Relaxed crystal structures

LaPt4Si (P6/mmm), relaxed in r2SCAN:
{"group": "P6/mmm", "cell": {"a": 5.562, "c": 8.143}, "sites": [["La", "1a", 0, 0, 0], ["La", "1b", 0, 0, 0.5], ["Pt", "2c", "1/3", "2/3", 0], ["Si", "2d", "1/3", "2/3", 0.5], ["Pt", "6i", 0.5, 0, 0.2779]]}

LaPt4Si (Cmmm), relaxed in r2SCAN:
{"group": "Cmmm", "cell": {"a": 5.716, "b": 8.75, "c": 4.311}, "sites": [["La", "2a", 0, 0, 0], ["Pt", "4i", 0, 0.3434, 0], ["Pt", "4f", 0.25, 0.25, 0.5], ["Si", "2c", 0.5, 0, 0.5]]}

Nb4NiSi (P4/nbm), no spin, relaxed in r2SCAN:
{"group": "P4/nbm", "origin": 1, "cell": {"a": 6.194, "c": 4.991}, "sites": [["Nb", "8m", 0.158, 0.658, 0.2452], ["Ni", "2a", 0, 0, 0], ["Si", "2b", 0, 0, 0.5]]}

Zr4PtSi (P4/nbm), relaxed in r2SCAN:
{"group": "P4/nbm", "origin": 1, "cell": {"a": 6.593, "c": 5.512}, "sites": [["Zr", "8m", 0.1595, 0.6595, 0.262], ["Pt", "2a", 0, 0, 0], ["Si", "2b", 0, 0, 0.5]]}

Sc4PtSi (P21/m), relaxed in r2SCAN:
{"group": "P2_1/m", "cell": {"a": 6.939, "b": 4.174, "c": 8.481, "beta": 94.1}, "sites": [["Sc", "2e", 0.8583, 0.25, 0.069], ["Sc", "2e", 0.3493, 0.25, 0.4246], ["Sc", "2e", 0.9845, 0.25, 0.6654], ["Sc", "2e", 0.4716, 0.25, 0.8257], ["Pt", "2e", 0.2565, 0.25, 0.1065], ["Si", "2e", 0.7462, 0.25, 0.3768]]}

Pt4AlSi (P21/m), relaxed in r2SCAN:
{"group": "P2_1/m", "cell": {"a": 5.588, "b": 4.015, "c": 7.786, "beta": 88.25}, "sites": [["Pt", "2e", 0.8452, 0.25, 0.0718], ["Pt", "2e", 0.3543, 0.25, 0.4311], ["Pt", "2e", 0.9593, 0.25, 0.6761], ["Pt", "2e", 0.4596, 0.25, 0.8028], ["Al", "2e", 0.2899, 0.25, 0.1093], ["Si", "2e", 0.7811, 0.25, 0.3831]]}

Pt4AlSi (P4/mmm), relaxed in r2SCAN:
{"group": "P4/mmm", "cell": {"a": 4.045, "c": 5.736}, "sites": [["Al", "1a", 0, 0, 0], ["Si", "1d", 0.5, 0.5, 0.5], ["Pt", "4i", 0, 0.5, 0.2553]]}

Pt4AlSi (R-3m), relaxed in r2SCAN:
{"group": "R-3m", "cell": {"a": 4.065, "c": 19.684}, "sites": [["Al", "3a", 0, 0, 0], ["Si", "3b", 0, 0, 0.5], ["Pt", "6c", 0, 0, 0.1274], ["Pt", "6c", 0, 0, 0.3771]]}

Pt4AlSi (P4/nmm), relaxed in PBEsol:
{"group": "P4/nmm", "origin": 1, "cell": {"a": 4.034, "c": 11.432}, "sites": [["Pt", "2a", 0, 0, 0], ["Pt", "2b", 0, 0, 0.5], ["Pt", "4f", 0, 0, 0.2541], ["Al", "2c", 0, 0.5, 0.1244], ["Si", "2c", 0, 0.5, 0.6265]]}

Pt4AlSi (P4/mmm), relaxed in PBEsol:
{"group": "P4/mmm", "cell": {"a": 4.032, "c": 5.718}, "sites": [["Al", "1a", 0, 0, 0], ["Si", "1d", 0.5, 0.5, 0.5], ["Pt", "4i", 0, 0.5, 0.2553]]}

ScPt4Si (P4/mmm), relaxed in PBEsol:
{"group": "P4/mmm", "cell": {"a": 3.871, "c": 6.871}, "sites": [["Sc", "1a", 0, 0, 0], ["Si", "1d", 0.5, 0.5, 0.5], ["Pt", "4i", 0, 0.5, 0.2844]]}

Pt4AlSi (P4/nmm), relaxed in r2SCAN:
{"group": "P4/nmm", "origin": 1, "cell": {"a": 4.048, "c": 11.466}, "sites": [["Pt", "2a", 0, 0, 0], ["Pt", "2b", 0, 0, 0.5], ["Pt", "4f", 0, 0, 0.2541], ["Al", "2c", 0, 0.5, 0.1244], ["Si", "2c", 0, 0.5, 0.6266]]}

Pt4AlSi (I41/amd), relaxed in r2SCAN:
{"group": "I4_1/amd", "origin": 1, "cell": {"a": 5.728, "c": 11.447}, "sites": [["Al", "4a", 0, 0, 0], ["Si", "4b", 0, 0, 0.5], ["Pt", "16f", 0.2554, 0.25, 0.125]]}

Pt4AlSi (P31m), relaxed in r2SCAN:
{"group": "P31m", "cell": {"a": 6.519, "c": 7.248}, "sites": [["Pt", "3c", 0.2634, 0, 0], ["Pt", "3c", 0.2776, 0, 0.5085], ["Pt", "3c", 0.609, 0, 0.2545], ["Pt", "3c", 0.6153, 0, 0.7528], ["Al", "2b", "1/3", "2/3", -0.002], ["Si", "2b", "1/3", "2/3", 0.4821], ["Al", "1a", 0, 0, 0.2582], ["Si", "1a", 0, 0, 0.7513]]}
